Relaxed structures from a DFT study of these cases:
- MoCl5 adsorbed on a full inhibitor layer of trichloro(propyl)silane (bound by Si(nPr)Cl3 + H* → SiC3H7Cl2* + HCl; 2.6 per nm²) on amorphous Si3N4 with 4.3 NH2 and 4.3 NH per nm²
- the reaction N-H* + MoCl5 → N-MoCl4* + HCl at a full inhibitor layer of trichloro(propyl)silane (bound by Si(nPr)Cl3 + H* → SiC3H7Cl2* + HCl; 2.6 per nm²) on amorphous Si3N4 with 4.3 NH2 and 4.3 NH per nm²
- the reaction N-[C3H7Cl2Si]* + MoCl5 → N-MoCl4* + [C3H7Cl2Si]Cl at a full inhibitor layer of trichloro(propyl)silane (bound by Si(nPr)Cl3 + H* → SiC3H7Cl2* + HCl; 2.6 per nm²) on amorphous Si3N4 with 4.3 NH2 and 4.3 NH per nm²
- MoCl5 adsorbed on a full inhibitor layer of trichloro(propyl)silane (bound by Si(nPr)Cl3 + H* → SiC3H7Cl2* + HCl; 2.6 per nm²), less one molecule per cell, on amorphous Si3N4 with 4.3 NH2 and 4.3 NH per nm²
- the reaction N-H* + MoCl5 → N-MoCl4* + HCl at a full inhibitor layer of trichloro(propyl)silane (bound by Si(nPr)Cl3 + H* → SiC3H7Cl2* + HCl; 2.6 per nm²), less one molecule per cell, on amorphous Si3N4 with 4.3 NH2 and 4.3 NH per nm²
- the reaction N-[C3H7Cl2Si]* + MoCl5 → N-MoCl4* + [C3H7Cl2Si]Cl at a full inhibitor layer of trichloro(propyl)silane (bound by Si(nPr)Cl3 + H* → SiC3H7Cl2* + HCl; 2.6 per nm²), less one molecule per cell, on amorphous Si3N4 with 4.3 NH2 and 4.3 NH per nm²

They can include metastable forms and reference structures, such as a clean host or a free molecule. Learned potentials proposed many of the starting structures, and made any amorphous part.

A slab (C6Cl9H40MoN46Si33, net moment 1 μB), relaxed in r2SCAN+rVV10 with the first 39 atoms held:
135
Lattice="10.7284 0 0 0.5929 10.8538 0 0 0 27.5" pbc="T T F"
H 2.188 4.547 6
H 5.754 2.33 6.18
H 10.494 4.261 6.169
H 3.997 7.335 6.398
H 6.981 8.052 6.417
H 3.483 2.948 6.589
H 6.258 10.457 6.727
H 5.228 4.859 6.786
Si 1.007 4.577 6.898
H 1.956 8.568 7.009
H 10.335 1.802 7.178
N 3.734 6.919 7.282
Si 5.192 1.868 7.478
N 3.711 2.662 7.536
N 8.811 6.255 7.483
H 2.967 10.382 7.474
N 5.474 0.144 7.553
H 8.732 0.884 7.605
H 11.187 8.916 7.608
N 0.959 6.191 7.706
Si 7.428 7.49 7.714
N 8.138 0.096 7.828
Si 4.791 5.75 7.882
Si 2.231 7.385 7.867
N 10.335 8.554 8.019
N 1.193 3.546 8.275
Si 10.277 6.88 8.401
N 3.258 10.443 8.433
Si 10.619 2.415 8.501
N 6.178 6.616 8.522
Si 6.697 0.455 8.707
N 6.376 2.136 8.839
Si 2.889 3.427 8.774
Si 9.291 9.658 8.783
Si 8.696 4.95 8.914
N 7.897 8.588 8.904
N 9.094 3.269 8.985
N 3.942 4.813 9.137
N 2.371 7.853 9.543
N 0.552 1.144 9.547
Si 2.269 0.8 9.611
Si 3.478 9.263 9.635
Si 7.489 3.032 9.849
N 9.784 5.98 9.802
N 7.276 4.748 9.898
N 3.086 2.264 9.994
N 4.985 8.66 10.04
Si 6.644 8.92 10.042
Si 6.418 6.203 10.22
N 7.109 10.531 10.341
N 9.655 10.545 10.285
Si 3.92 5.083 10.821
N 3.42 10.563 10.806
Si 10.538 0.272 10.875
Si 1.967 7.051 11.104
N 7.016 7.601 11.137
N 4.987 6.298 11.198
N 2.298 5.331 11.278
N 7.763 2.474 11.473
Si 10.013 5.761 11.471
N 0.982 9.665 11.543
Si 8.447 10.34 11.479
Si 3.664 2.449 11.616
N 4.663 3.787 11.604
Si 4.686 7.94 11.63
N 10.5 4.131 11.836
N 0.39 7.049 11.777
N 3.018 7.988 12.141
N 4.748 1.249 12.192
N 10.489 1.348 12.248
Si 9.431 2.761 12.287
N 9.001 8.864 12.291
Si 4.375 10.703 12.262
Si 1.434 4.262 12.402
Si 10.66 8.588 12.384
H 5.041 4.038 12.511
Si 6.449 1.726 12.553
N 2.237 2.72 12.573
N 8.719 6.065 12.577
Si 7.938 7.554 12.557
N 5.22 9.24 12.688
Si 2.15 9.39 12.793
N 7.372 0.334 12.857
Si 1.28 1.429 13.243
H 8.544 5.363 13.289
N 2.926 10.84 13.298
H 4.977 9.036 13.662
H 8.125 10.784 13.767
N 9.018 3.206 13.903
N 0.875 8.845 13.868
N 6.245 2.658 13.985
N 1.359 4.87 14.018
H 6.992 3.343 14.108
Cl 5.421 5.598 14.183
H 0.91 5.767 14.168
N 7.318 7.91 14.23
H 6.836 8.81 14.155
H 9.762 3.729 14.35
H 8.713 2.483 14.544
H 2.235 4.875 14.53
H 8.186 8.154 14.718
N 0.879 1.881 14.835
H 0.911 2.881 15
H 10.783 1.481 15.26
H 3.234 2.704 15.258
Cl 5.142 0.148 15.427
Si 5.555 2.174 15.476
Si 0.592 9.087 15.513
Cl 4.294 8.035 15.694
Cl 9.582 10.264 15.695
H 2.795 9.997 15.948
C 3.983 2.98 16.01
H 4.112 4.065 15.956
Cl 8.122 5.429 15.981
Mo 6.273 6.788 15.954
Cl 10.795 7.281 16.364
C 1.878 9.951 16.539
H 0.967 0.139 16.633
Cl 7.002 2.356 16.934
H 1.416 3.157 17.173
Cl 7.21 8.416 17.203
H 3.278 1.506 17.42
C 3.496 2.579 17.407
Cl 5.329 5.662 17.692
C 2.26 3.362 17.835
H 2.452 4.438 17.811
H 2.312 8.301 17.883
C 2.138 9.378 17.939
H 4.298 2.744 18.132
H 3.069 9.814 18.314
H 10.787 9.254 18.574
H 1.959 3.098 18.851
C 1.007 9.679 18.913
H 0.864 10.757 19.021
H 1.217 9.267 19.901

A slab (C6Cl9H40MoN46Si33, net moment 1 μB), relaxed in r2SCAN+rVV10 with the first 39 atoms held:
135
Lattice="10.7284 0 0 0.5929 10.8538 0 0 0 27.5" pbc="T T F"
H 2.188 4.547 6
H 5.754 2.33 6.18
H 10.494 4.261 6.169
H 3.997 7.335 6.398
H 6.981 8.052 6.417
H 3.483 2.948 6.589
H 6.258 10.457 6.727
H 5.228 4.859 6.786
Si 1.007 4.577 6.898
H 1.956 8.568 7.009
H 10.335 1.802 7.178
N 3.734 6.919 7.282
Si 5.192 1.868 7.478
N 3.711 2.662 7.536
N 8.811 6.255 7.483
H 2.967 10.382 7.474
N 5.474 0.144 7.553
H 8.732 0.884 7.605
H 11.187 8.916 7.608
N 0.959 6.191 7.706
Si 7.428 7.49 7.714
N 8.138 0.096 7.828
Si 4.791 5.75 7.882
Si 2.231 7.385 7.867
N 10.335 8.554 8.019
N 1.193 3.546 8.275
Si 10.277 6.88 8.401
N 3.258 10.443 8.433
Si 10.619 2.415 8.501
N 6.178 6.616 8.522
Si 6.697 0.455 8.707
N 6.376 2.136 8.839
Si 2.889 3.427 8.774
Si 9.291 9.658 8.783
Si 8.696 4.95 8.914
N 7.897 8.588 8.904
N 9.094 3.269 8.985
N 3.942 4.813 9.137
N 2.371 7.853 9.543
Si 2.273 0.799 9.617
N 0.553 1.147 9.562
Si 3.476 9.254 9.624
Si 7.49 3.03 9.846
N 9.794 5.965 9.79
N 7.265 4.745 9.876
N 3.091 2.265 9.998
N 4.98 8.62 9.984
Si 6.643 8.92 10.041
Si 6.427 6.204 10.231
N 7.102 10.533 10.333
N 9.647 10.547 10.295
Si 3.918 5.089 10.828
N 3.448 10.55 10.803
Si 10.524 0.282 10.889
Si 1.968 7.055 11.095
N 7.025 7.601 11.108
N 5.004 6.287 11.236
N 2.29 5.338 11.255
N 7.76 2.487 11.478
Si 10.028 5.744 11.457
Si 8.432 10.345 11.492
Si 3.649 2.451 11.633
N 4.634 3.801 11.647
Si 4.699 7.94 11.627
N 0.982 9.68 11.56
N 0.387 7.054 11.745
N 10.523 4.118 11.836
N 3.027 7.994 12.13
N 4.74 1.264 12.213
N 10.461 1.354 12.27
Si 9.424 2.786 12.299
N 8.99 8.871 12.308
Si 4.383 10.705 12.279
Si 1.464 4.271 12.41
Si 10.647 8.581 12.363
N 8.701 6.03 12.5
Si 7.936 7.54 12.546
Si 6.441 1.753 12.557
N 2.213 2.696 12.576
H 4.958 4.07 12.572
N 5.241 9.269 12.588
Si 2.147 9.374 12.809
N 7.364 0.359 12.867
Si 1.248 1.411 13.231
H 8.628 5.404 13.296
N 2.916 10.839 13.291
H 5.868 9.13 13.381
H 7.969 10.708 13.741
N 9.008 3.232 13.919
N 1.621 5.01 13.941
N 0.868 8.78 13.853
N 6.225 2.712 13.98
N 7.107 7.805 14.021
H 6.963 3.408 14.108
H 1.362 5.978 14.071
H 9.807 3.632 14.401
H 6.513 7.065 14.374
H 8.639 2.502 14.518
N 0.774 1.849 14.822
H 1.424 4.47 14.771
H 7.704 8.113 14.782
H 10.665 1.417 15.192
H 3.389 3.113 15.151
Cl 5.052 0.172 15.389
H 1.508 1.799 15.518
Si 5.568 2.179 15.469
Si 11.163 8.872 15.473
Cl 9.514 10.158 15.674
Cl 4.276 6.846 15.779
C 4.08 3.122 16.005
H 4.394 4.167 16.092
Cl 10.416 7.05 16.107
Cl 7.167 5.489 16.228
H 1.967 10.513 16.262
H 2.607 8.921 16.596
C 1.695 9.523 16.649
Cl 7.037 2.215 16.921
H 1.474 3.637 16.964
H 3.017 1.639 17.162
C 3.394 2.66 17.291
Mo 5.673 6.717 17.562
C 2.266 3.593 17.718
Cl 7.148 8.372 17.757
H 2.634 4.611 17.862
H 4.133 2.593 18.096
C 1.201 9.626 18.102
H 10.867 9.886 18.127
H 1.203 0.812 18.502
H 1.288 8.643 18.571
H 1.812 3.267 18.656
Cl 4.112 7.836 18.854
H 3.052 10.476 18.855
C 1.978 10.664 18.9
Cl 5.608 4.993 18.989
H 1.678 10.665 19.949

A slab (C6Cl9H40MoN46Si33, net moment 1 μB), relaxed in r2SCAN+rVV10 with the first 39 atoms held:
135
Lattice="10.7284 0 0 0.5929 10.8538 0 0 0 27.5" pbc="T T F"
H 2.188 4.547 6
H 5.754 2.33 6.18
H 10.494 4.261 6.169
H 3.997 7.335 6.398
H 6.981 8.052 6.417
H 3.483 2.948 6.589
H 6.258 10.457 6.727
H 5.228 4.859 6.786
Si 1.007 4.577 6.898
H 1.956 8.568 7.009
H 10.335 1.802 7.178
N 3.734 6.919 7.282
Si 5.192 1.868 7.478
N 3.711 2.662 7.536
N 8.811 6.255 7.483
H 2.967 10.382 7.474
N 5.474 0.144 7.553
H 8.732 0.884 7.605
H 11.187 8.916 7.608
N 0.959 6.191 7.706
Si 7.428 7.49 7.714
N 8.138 0.096 7.828
Si 4.791 5.75 7.882
Si 2.231 7.385 7.867
N 10.335 8.554 8.019
N 1.193 3.546 8.275
Si 10.277 6.88 8.401
N 3.258 10.443 8.433
Si 10.619 2.415 8.501
N 6.178 6.616 8.522
Si 6.697 0.455 8.707
N 6.376 2.136 8.839
Si 2.889 3.427 8.774
Si 9.291 9.658 8.783
Si 8.696 4.95 8.914
N 7.897 8.588 8.904
N 9.094 3.269 8.985
N 3.942 4.813 9.137
N 2.371 7.853 9.543
N 0.552 1.144 9.547
Si 2.269 0.801 9.611
Si 3.479 9.264 9.635
Si 7.489 3.032 9.849
N 9.783 5.981 9.802
N 7.276 4.747 9.898
N 3.085 2.264 9.995
N 4.985 8.659 10.039
Si 6.644 8.919 10.042
Si 6.418 6.203 10.219
N 7.11 10.531 10.34
N 9.656 10.545 10.286
Si 3.92 5.083 10.821
N 3.422 10.564 10.805
Si 10.538 0.274 10.877
Si 1.967 7.051 11.103
N 7.016 7.6 11.136
N 4.987 6.297 11.197
N 2.298 5.33 11.28
N 7.764 2.474 11.475
Si 10.013 5.76 11.471
N 0.983 9.666 11.545
Si 8.446 10.341 11.479
Si 3.662 2.45 11.617
N 4.662 3.787 11.606
Si 4.687 7.939 11.628
N 10.5 4.13 11.834
N 0.391 7.048 11.775
N 3.019 7.987 12.141
N 4.748 1.251 12.191
N 10.491 1.348 12.252
Si 9.432 2.761 12.29
N 9.002 8.863 12.289
Si 4.377 10.703 12.259
Si 1.432 4.261 12.402
Si 10.661 8.587 12.381
H 5.038 4.039 12.514
Si 6.448 1.727 12.552
N 2.236 2.719 12.576
N 8.722 6.065 12.579
Si 7.939 7.553 12.555
N 5.222 9.241 12.683
Si 2.152 9.388 12.794
N 7.364 0.33 12.856
Si 1.283 1.424 13.249
H 8.545 5.359 13.287
N 2.93 10.836 13.298
H 4.977 9.038 13.656
H 8.136 10.795 13.768
N 9.024 3.212 13.906
N 0.875 8.842 13.868
N 6.248 2.664 13.982
N 1.347 4.869 14.018
H 6.983 3.361 14.102
H 6.834 8.82 14.133
Cl 5.392 5.621 14.178
H 0.881 5.758 14.165
N 7.313 7.92 14.223
H 9.78 3.718 14.354
H 8.701 2.496 14.546
H 2.224 4.894 14.528
H 8.179 8.166 14.712
N 0.896 1.855 14.849
H 0.922 2.852 15.03
H 3.255 2.875 15.136
H 0.089 1.438 15.291
Cl 5.096 0.183 15.424
Si 5.526 2.203 15.465
Si 0.559 9.076 15.505
Cl 4.28 8.089 15.652
Cl 9.578 10.299 15.675
Mo 6.243 6.823 15.944
C 3.964 3.052 15.953
H 4.164 4.127 15.978
Cl 8.062 5.43 16.002
H 2.732 10.059 16.038
Cl 10.679 7.28 16.32
C 1.817 9.885 16.611
H 0.84 0.03 16.84
Cl 6.942 2.378 16.954
H 1.407 3.518 17.023
H 3.003 1.573 17.181
Cl 7.185 8.456 17.184
C 3.362 2.599 17.286
C 2.225 3.504 17.746
Cl 5.269 5.737 17.695
H 2.438 8.128 17.717
H 2.571 4.532 17.871
C 2.117 9.151 17.923
H 4.14 2.583 18.056
H 4.122 9.935 18.162
H 1.199 9.068 18.513
H 1.817 3.17 18.702
C 3.19 9.868 18.731
H 2.288 0.032 18.982
H 3.4 9.341 19.663

A slab (C6Cl4H40N46Si33), relaxed in r2SCAN+rVV10 with the first 39 atoms held:
129
Lattice="10.7284 0 0 0.5929 10.8538 0 0 0 27.5" pbc="T T F"
H 2.188 4.547 6
H 5.754 2.33 6.18
H 10.494 4.261 6.169
H 3.997 7.335 6.398
H 6.981 8.052 6.417
H 3.483 2.948 6.589
H 6.258 10.457 6.727
H 5.228 4.859 6.786
Si 1.007 4.577 6.898
H 1.956 8.568 7.009
H 10.335 1.802 7.178
N 3.734 6.919 7.282
Si 5.192 1.868 7.478
N 3.711 2.662 7.536
N 8.811 6.255 7.483
H 2.967 10.382 7.474
N 5.474 0.144 7.553
H 8.732 0.884 7.605
H 11.187 8.916 7.608
N 0.959 6.191 7.706
Si 7.428 7.49 7.714
N 8.138 0.096 7.828
Si 4.791 5.75 7.882
Si 2.231 7.385 7.867
N 10.335 8.554 8.019
N 1.193 3.546 8.275
Si 10.277 6.88 8.401
N 3.258 10.443 8.433
Si 10.619 2.415 8.501
N 6.178 6.616 8.522
Si 6.697 0.455 8.707
N 6.376 2.136 8.839
Si 2.889 3.427 8.774
Si 9.291 9.658 8.783
Si 8.696 4.95 8.914
N 7.897 8.588 8.904
N 9.094 3.269 8.985
N 3.942 4.813 9.137
N 2.371 7.853 9.543
Si 2.266 0.795 9.618
N 0.544 1.141 9.558
Si 3.487 9.26 9.63
Si 7.496 3.03 9.838
N 9.795 5.967 9.783
N 7.274 4.741 9.891
N 3.08 2.264 10.001
N 4.98 8.625 10.006
Si 6.64 8.916 10.043
Si 6.428 6.203 10.219
N 7.099 10.533 10.343
N 9.642 10.529 10.312
Si 3.927 5.091 10.826
N 3.43 10.559 10.811
Si 10.529 0.269 10.889
Si 1.965 7.055 11.097
N 7.04 7.591 11.104
N 2.302 5.335 11.282
N 5.014 6.283 11.251
Si 10.02 5.742 11.438
N 7.783 2.458 11.458
Si 8.422 10.343 11.507
Si 3.653 2.452 11.627
N 4.649 3.79 11.614
Si 4.702 7.943 11.623
N 0.967 9.659 11.558
N 11.106 7.046 11.746
N 10.509 4.111 11.795
N 3.028 7.985 12.139
N 4.733 1.271 12.248
N 10.496 1.344 12.27
Si 9.443 2.755 12.276
Si 4.372 10.705 12.279
Si 1.425 4.25 12.379
Si 10.627 8.573 12.373
N 8.96 8.868 12.365
Si 6.448 1.76 12.538
H 5.056 4.037 12.511
N 8.707 6.017 12.501
N 2.225 2.715 12.585
Si 7.917 7.515 12.558
N 5.254 9.276 12.598
Si 2.14 9.366 12.794
N 7.378 0.379 12.891
Si 1.287 1.412 13.27
H 8.618 5.367 13.271
N 2.913 10.816 13.31
H 5.718 9.113 13.485
N 0.859 8.769 13.847
H 7.916 10.708 13.752
N 6.288 2.838 13.883
N 9.057 3.212 13.909
H 7.161 3.377 13.98
N 1.286 4.864 13.992
H 0.825 5.759 14.105
N 7.072 7.65 14.06
H 9.82 3.745 14.317
H 6.595 6.827 14.405
H 8.844 2.45 14.544
H 2.138 4.883 14.539
H 7.615 8.05 14.816
N 0.974 1.821 14.898
H 3.313 3.153 14.999
H 0.859 2.81 15.079
H 0.304 1.28 15.427
Si 5.589 2.521 15.404
Si 0.564 8.841 15.489
H 4.276 4.512 15.597
Cl 5.219 0.499 15.657
C 4.037 3.451 15.768
Cl 9.824 10.269 15.919
Cl 10.404 7.08 16.146
H 2.499 10.145 16.052
H 2.813 8.432 16.213
C 2.085 9.216 16.467
Cl 7.002 3.049 16.822
H 1.489 4.125 16.766
H 3.07 2.227 17.241
C 3.443 3.253 17.165
H 2.668 5.268 17.403
C 2.317 4.234 17.469
H 4.228 3.359 17.919
C 1.934 9.327 17.984
H 1.203 10.105 18.22
H 3.67 10.588 18.291
H 1.526 8.393 18.383
H 1.921 4.083 18.475
H 3.999 8.866 18.46
C 3.26 9.645 18.662
H 3.147 9.728 19.745

A slab (C6Cl4H40N46Si33), relaxed in r2SCAN+rVV10 with the first 39 atoms held:
129
Lattice="10.7284 0 0 0.5929 10.8538 0 0 0 27.5" pbc="T T F"
H 2.188 4.547 6
H 5.754 2.33 6.18
H 10.494 4.261 6.169
H 3.997 7.335 6.398
H 6.981 8.052 6.417
H 3.483 2.948 6.589
H 6.258 10.457 6.727
H 5.228 4.859 6.786
Si 1.007 4.577 6.898
H 1.956 8.568 7.009
H 10.335 1.802 7.178
N 3.734 6.919 7.282
Si 5.192 1.868 7.478
N 3.711 2.662 7.536
N 8.811 6.255 7.483
H 2.967 10.382 7.474
N 5.474 0.144 7.553
H 8.732 0.884 7.605
H 11.187 8.916 7.608
N 0.959 6.191 7.706
Si 7.428 7.49 7.714
N 8.138 0.096 7.828
Si 4.791 5.75 7.882
Si 2.231 7.385 7.867
N 10.335 8.554 8.019
N 1.193 3.546 8.275
Si 10.277 6.88 8.401
N 3.258 10.443 8.433
Si 10.619 2.415 8.501
N 6.178 6.616 8.522
Si 6.697 0.455 8.707
N 6.376 2.136 8.839
Si 2.889 3.427 8.774
Si 9.291 9.658 8.783
Si 8.696 4.95 8.914
N 7.897 8.588 8.904
N 9.094 3.269 8.985
N 3.942 4.813 9.137
N 2.371 7.853 9.543
Si 2.232 0.79 9.609
N 0.51 1.128 9.56
Si 3.521 9.25 9.689
Si 7.498 3.021 9.828
N 9.782 5.979 9.798
N 7.267 4.726 9.874
N 3.044 2.273 9.999
Si 6.625 8.892 10.038
Si 6.475 6.201 10.152
N 4.98 8.581 10.195
N 7.07 10.522 10.339
N 9.609 10.493 10.347
Si 3.858 5.106 10.801
N 3.383 10.582 10.821
Si 10.493 0.265 10.913
N 7.17 7.519 10.95
Si 1.967 7.136 11.149
N 2.27 5.398 11.293
N 5.054 6.243 11.263
N 7.75 2.487 11.456
Si 9.979 5.804 11.478
Si 8.363 10.324 11.537
Si 3.582 2.506 11.624
N 4.579 3.841 11.628
N 0.917 9.661 11.619
N 10.46 4.159 11.81
N 11.082 7.095 11.776
Si 4.872 7.985 12.002
H 5.462 5.841 12.12
N 3.066 8.019 12.244
N 4.671 1.362 12.254
N 10.446 1.378 12.265
Si 9.402 2.789 12.275
Si 4.276 10.825 12.29
Si 1.373 4.307 12.391
Si 10.538 8.589 12.448
Si 6.402 1.801 12.534
Si 7.726 7.459 12.535
N 8.831 8.844 12.46
N 2.159 2.768 12.576
H 4.951 4.01 12.561
N 8.719 6.08 12.626
N 5.229 9.525 12.699
N 7.331 0.418 12.893
Si 2.094 9.389 12.86
H 8.465 5.302 13.221
N 2.235 0.033 13.324
Si 1.215 1.472 13.282
N 6.18 7.278 13.291
H 5.726 9.574 13.573
H 7.876 10.765 13.765
N 6.241 2.902 13.864
N 9.001 3.24 13.904
N 0.793 8.802 13.906
H 7.123 3.428 13.963
N 1.256 4.924 14.001
H 0.759 5.798 14.127
H 9.735 3.806 14.318
H 6.006 7.466 14.272
H 8.806 2.476 14.542
H 2.117 4.97 14.532
N 0.917 1.91 14.897
H 3.271 3.195 14.977
H 3.22 7.627 14.959
H 0.79 2.894 15.092
Si 5.566 2.587 15.399
H 0.338 1.33 15.487
Si 0.566 8.76 15.564
Cl 5.309 0.546 15.695
C 3.97 3.422 15.791
H 4.178 4.502 15.759
C 3.099 7.638 16.049
Cl 10.209 7.072 16.088
H 2.661 9.76 16.214
Cl 10.077 10.323 16.208
H 2.61 6.692 16.305
H 5.1 6.86 16.406
H 4.986 8.628 16.447
C 2.184 8.802 16.461
C 4.47 7.701 16.71
Cl 6.964 3.199 16.794
H 1.517 4.157 16.83
H 2.922 2.024 17.026
C 3.35 3.023 17.136
H 2.021 8.8 17.543
C 2.275 3.998 17.601
H 2.71 4.971 17.842
H 4.388 7.672 17.799
H 4.125 2.953 17.905
H 1.768 3.632 18.496

A slab (C6Cl8H39MoN46Si33, net moment 1 μB), relaxed in r2SCAN+rVV10 with the first 39 atoms held:
133
Lattice="10.7284 0 0 0.5929 10.8538 0 0 0 27.5" pbc="T T F"
H 2.188 4.547 6
H 5.754 2.33 6.18
H 10.494 4.261 6.169
H 3.997 7.335 6.398
H 6.981 8.052 6.417
H 3.483 2.948 6.589
H 6.258 10.457 6.727
H 5.228 4.859 6.786
Si 1.007 4.577 6.898
H 1.956 8.568 7.009
H 10.335 1.802 7.178
N 3.734 6.919 7.282
Si 5.192 1.868 7.478
N 3.711 2.662 7.536
N 8.811 6.255 7.483
H 2.967 10.382 7.474
N 5.474 0.144 7.553
H 8.732 0.884 7.605
H 11.187 8.916 7.608
N 0.959 6.191 7.706
Si 7.428 7.49 7.714
N 8.138 0.096 7.828
Si 4.791 5.75 7.882
Si 2.231 7.385 7.867
N 10.335 8.554 8.019
N 1.193 3.546 8.275
Si 10.277 6.88 8.401
N 3.258 10.443 8.433
Si 10.619 2.415 8.501
N 6.178 6.616 8.522
Si 6.697 0.455 8.707
N 6.376 2.136 8.839
Si 2.889 3.427 8.774
Si 9.291 9.658 8.783
Si 8.696 4.95 8.914
N 7.897 8.588 8.904
N 9.094 3.269 8.985
N 3.942 4.813 9.137
N 2.371 7.853 9.543
Si 2.271 0.797 9.616
N 0.552 1.15 9.559
Si 3.485 9.258 9.63
N 9.786 5.977 9.796
Si 7.488 3.033 9.853
N 7.277 4.748 9.899
N 3.086 2.264 9.997
N 4.986 8.642 10.011
Si 6.639 8.924 10.045
Si 6.42 6.205 10.218
N 7.107 10.536 10.34
N 9.651 10.548 10.292
Si 3.922 5.084 10.818
N 3.433 10.556 10.806
Si 10.531 0.282 10.884
Si 1.979 7.053 11.096
N 7.01 7.605 11.147
N 4.986 6.298 11.186
N 2.302 5.333 11.278
N 7.762 2.488 11.489
Si 10.017 5.765 11.461
N 0.981 9.672 11.538
Si 8.438 10.33 11.481
Si 3.659 2.458 11.62
N 4.663 3.792 11.612
Si 4.711 7.939 11.624
N 10.501 4.134 11.832
N 0.396 7.05 11.753
N 3.037 7.994 12.128
N 4.74 1.265 12.208
N 10.479 1.355 12.27
Si 9.43 2.775 12.296
N 9.007 8.862 12.299
Si 4.375 10.713 12.269
Si 1.432 4.27 12.397
Si 10.666 8.581 12.371
H 5.019 4.059 12.524
Si 6.442 1.725 12.555
N 2.231 2.731 12.576
N 8.731 6.066 12.568
Si 7.94 7.556 12.572
N 5.249 9.274 12.609
Si 2.159 9.387 12.772
N 7.325 0.302 12.858
H 8.515 5.329 13.231
Si 1.282 1.437 13.257
N 2.913 10.846 13.289
H 5.667 9.185 13.523
H 7.662 0.034 13.77
N 0.893 8.797 13.84
N 9.03 3.241 13.922
N 6.269 2.628 14.013
N 1.343 4.898 14.01
H 7.015 3.314 14.136
Cl 5.663 5.649 14.075
H 0.86 5.781 14.131
N 7.36 7.914 14.231
H 9.805 3.743 14.344
H 2.229 4.973 14.5
H 8.76 2.504 14.565
H 7.801 8.781 14.552
N 0.94 1.896 14.863
H 0.971 2.895 15.032
H 3.398 3.169 15.195
Cl 4.951 0.19 15.434
H 0.179 1.465 15.367
Si 5.544 2.167 15.491
Si 0.684 9.049 15.484
Mo 6.66 6.941 15.722
Cl 9.804 10.384 15.728
H 3.02 9.198 15.856
C 4.098 3.171 16.042
H 2.293 10.765 16.028
H 4.441 4.205 16.16
C 2.182 9.718 16.332
Cl 8.028 5.352 16.44
Cl 10.796 7.31 16.412
Cl 4.523 7.2 16.518
Cl 7.009 2.201 16.956
H 1.587 3.873 16.995
H 2.919 1.729 17.119
Cl 7.318 8.574 17.173
C 3.387 2.698 17.312
C 2.334 3.699 17.774
C 2.283 9.587 17.854
H 2.79 4.665 18.007
H 4.117 2.542 18.113
H 2.194 8.536 18.144
H 3.29 9.899 18.15
H 0.696 0.611 18.293
H 10.963 10.059 18.425
C 1.251 10.417 18.605
H 1.814 3.349 18.667
H 1.428 10.382 19.681

A slab (C6Cl4H40N46Si33), relaxed in r2SCAN+rVV10 with the first 39 atoms held:
129
Lattice="10.7284 0 0 0.5929 10.8538 0 0 0 27.5" pbc="T T F"
H 2.188 4.547 6
H 5.754 2.33 6.18
H 10.494 4.261 6.169
H 3.997 7.335 6.398
H 6.981 8.052 6.417
H 3.483 2.948 6.589
H 6.258 10.457 6.727
H 5.228 4.859 6.786
Si 1.007 4.577 6.898
H 1.956 8.568 7.009
H 10.335 1.802 7.178
N 3.734 6.919 7.282
Si 5.192 1.868 7.478
N 3.711 2.662 7.536
N 8.811 6.255 7.483
H 2.967 10.382 7.474
N 5.474 0.144 7.553
H 8.732 0.884 7.605
H 11.187 8.916 7.608
N 0.959 6.191 7.706
Si 7.428 7.49 7.714
N 8.138 0.096 7.828
Si 4.791 5.75 7.882
Si 2.231 7.385 7.867
N 10.335 8.554 8.019
N 1.193 3.546 8.275
Si 10.277 6.88 8.401
N 3.258 10.443 8.433
Si 10.619 2.415 8.501
N 6.178 6.616 8.522
Si 6.697 0.455 8.707
N 6.376 2.136 8.839
Si 2.889 3.427 8.774
Si 9.291 9.658 8.783
Si 8.696 4.95 8.914
N 7.897 8.588 8.904
N 9.094 3.269 8.985
N 3.942 4.813 9.137
N 2.371 7.853 9.543
Si 2.266 0.795 9.619
N 0.544 1.14 9.557
Si 3.487 9.26 9.63
Si 7.497 3.03 9.838
N 9.795 5.968 9.783
N 7.274 4.741 9.892
N 3.081 2.264 10.001
N 4.98 8.624 10.003
Si 6.638 8.918 10.041
Si 6.426 6.202 10.219
N 7.099 10.533 10.343
N 9.642 10.527 10.313
Si 3.926 5.09 10.825
N 3.431 10.559 10.812
Si 10.529 0.268 10.889
Si 1.967 7.056 11.097
N 7.033 7.594 11.107
N 5.013 6.282 11.25
N 2.302 5.335 11.281
Si 10.022 5.743 11.438
N 7.785 2.457 11.457
Si 8.422 10.341 11.508
Si 3.653 2.452 11.628
N 4.65 3.79 11.612
Si 4.706 7.944 11.621
N 0.967 9.66 11.56
N 11.108 7.047 11.747
N 10.51 4.111 11.791
N 3.03 7.986 12.138
N 4.733 1.273 12.251
N 10.497 1.343 12.27
Si 9.446 2.755 12.274
Si 4.374 10.705 12.28
Si 1.425 4.251 12.378
Si 10.628 8.572 12.375
N 8.961 8.865 12.367
Si 6.449 1.762 12.538
H 5.059 4.036 12.508
N 8.711 6.02 12.5
N 2.226 2.716 12.585
Si 7.915 7.514 12.558
N 5.253 9.276 12.599
Si 2.141 9.367 12.795
N 7.376 0.379 12.891
Si 1.288 1.413 13.27
H 8.607 5.362 13.262
N 2.914 10.817 13.311
H 5.75 9.118 13.47
H 7.913 10.706 13.752
N 6.295 2.851 13.875
N 9.061 3.216 13.906
N 0.862 8.771 13.85
H 7.17 3.389 13.962
N 1.282 4.865 13.99
H 0.82 5.761 14.099
N 7.06 7.645 14.056
H 9.823 3.755 14.31
H 6.519 6.845 14.361
H 8.85 2.458 14.545
H 2.134 4.887 14.538
H 7.628 7.965 14.832
N 0.976 1.818 14.9
H 3.323 3.179 14.989
H 0.851 2.806 15.083
H 0.312 1.27 15.43
Si 5.6 2.557 15.401
Si 0.524 8.854 15.486
H 4.28 4.545 15.581
Cl 5.24 0.536 15.675
C 4.045 3.485 15.757
H 2.599 9.951 15.872
Cl 9.778 10.287 15.878
Cl 10.32 7.088 16.075
H 2.627 8.329 16.543
C 2.029 9.249 16.495
H 1.491 4.152 16.75
Cl 7.012 3.111 16.811
H 3.082 2.264 17.236
C 3.449 3.291 17.155
H 2.664 5.303 17.38
C 2.318 4.268 17.452
H 1.291 10.776 17.824
H 4.233 3.407 17.909
C 1.838 9.832 17.899
H 2.825 10.084 18.3
H 1.922 4.122 18.459
H 10.817 8.715 18.547
H 1.62 7.929 18.919
C 1.118 8.898 18.861
H 1.087 9.32 19.866
